Relaxed surfaces of NiGeO3 (R-3)

Miller indices refer to the conventional cell with roughly a = 4.9 Å, c = 13.6 Å. A slab's termination, or an adsorbate's site, needn't be the most stable one. Unless it was free, the lattice is the bulk crystal's, which may come from another functional.

A (0001) slab (4 Ge, 4 Ni and 12 O atoms), relaxed in r2SCAN:
20
Lattice="4.9235 0 0 -2.4618 4.2639 0 0 0 22.5275" pbc="T T F"
Ni 0 0 7.428
O 3.121 0.032 7.918
O 0.929 1.544 7.918
O 3.335 2.687 7.918
Ge 0 2.843 8.858
Ge 2.462 1.421 9.061
O -0.843 1.575 10.029
O 1.519 2.746 10.029
O -0.676 4.206 10.029
Ni 0 0 10.956
Ni 0 2.843 11.572
O 3.404 0.096 12.499
O 0.843 1.267 12.499
O 3.138 2.9 12.499
Ge 2.462 1.421 13.467
Ge 0 0 13.669
O 1.589 0.156 14.609
O 3.994 1.298 14.609
O 1.802 2.81 14.609
Ni 0 2.843 15.1

A (0001) slab with OH added as an adsorbate (4 Ge, 1 H, 4 Ni and 13 O atoms, net moment 1 μB), relaxed in r2SCAN with the first 11 atoms held:
22
Lattice="4.9235 0 0 -2.4618 4.2639 0 0 0 22.5275" pbc="T T F"
Ni 0 0 6.178
O 3.121 0.032 6.668
O 0.929 1.544 6.668
O 3.335 2.687 6.668
Ge 0 2.843 7.608
Ge 2.462 1.421 7.811
O -0.843 1.575 8.779
O 1.519 2.746 8.779
O -0.676 4.206 8.779
Ni 0 0 9.706
Ni 0 2.843 10.322
O 3.406 0.105 11.24
O 0.849 1.257 11.228
O 3.125 2.91 11.227
Ge 2.463 1.43 12.189
Ge 4.916 0.006 12.42
O 1.6 0.13 13.333
O 4.042 1.393 13.3
O 1.753 2.799 13.315
Ni 0.009 2.885 14.067
H 2.603 0.395 15.509
O 0.363 3.719 15.557

A (0001) slab with OH added as an adsorbate (4 Ge, 1 H, 4 Ni and 13 O atoms, net moment 1 μB), relaxed in r2SCAN with the first 11 atoms held:
22
Lattice="4.9235 0 0 -2.4618 4.2639 0 0 0 22.5275" pbc="T T F"
Ni 0 0 6.178
O 3.121 0.032 6.668
O 0.929 1.544 6.668
O 3.335 2.687 6.668
Ge 0 2.843 7.608
Ge 2.462 1.421 7.811
O -0.843 1.575 8.779
O 1.519 2.746 8.779
O -0.676 4.206 8.779
Ni 0 0 9.706
Ni 0 2.843 10.322
O 3.41 0.104 11.237
O 0.846 1.257 11.237
O 3.129 2.9 11.237
Ge 2.46 1.422 12.202
Ge 2.461 4.26 12.417
O 1.621 0.112 13.32
O 4.024 1.339 13.322
O 1.755 2.807 13.326
Ni -0.016 2.841 14.048
O 0.183 2.837 15.803
H -0.652 2.852 16.292

A (0001) slab (4 Ge, 4 Ni and 12 O atoms), relaxed in HSE06+D4 with the first 11 atoms held:
20
Lattice="4.9235 0 0 -2.4618 4.2639 0 0 0 22.5275" pbc="T T F"
Ni 0 0 6.178
O 3.121 0.032 6.668
O 0.929 1.544 6.668
O 3.335 2.687 6.668
Ge 0 2.843 7.608
Ge 2.462 1.421 7.811
O -0.843 1.575 8.779
O 1.519 2.746 8.779
O -0.676 4.206 8.779
Ni 0 0 9.706
Ni 0 2.843 10.322
O 3.406 0.101 11.241
O 0.846 1.264 11.241
O 3.133 2.899 11.241
Ge 2.462 1.421 12.199
Ge 0 0 12.404
O 1.586 0.161 13.333
O 3.992 1.293 13.333
O 1.808 2.81 13.333
Ni 0 2.843 13.808

A (0001) slab with OH added as an adsorbate (4 Ge, 1 H, 4 Ni and 13 O atoms, net moment 1 μB), relaxed in HSE06+D4 with the first 11 atoms held:
22
Lattice="4.9235 0 0 -2.4618 4.2639 0 0 0 22.5275" pbc="T T F"
Ni 0 0 6.178
O 3.121 0.032 6.668
O 0.929 1.544 6.668
O 3.335 2.687 6.668
Ge 0 2.843 7.608
Ge 2.462 1.421 7.811
O -0.843 1.575 8.779
O 1.519 2.746 8.779
O -0.676 4.206 8.779
Ni 0 0 9.706
Ni 0 2.843 10.322
O 3.423 0.133 11.254
O 0.864 1.231 11.254
O 3.097 2.898 11.253
Ge 2.46 1.423 12.214
Ge 2.46 4.261 12.422
O 1.621 0.106 13.323
O 4.028 1.345 13.325
O 1.749 2.81 13.327
Ni -0.013 2.841 14.039
O 0.166 2.832 15.785
H -0.666 2.821 16.27
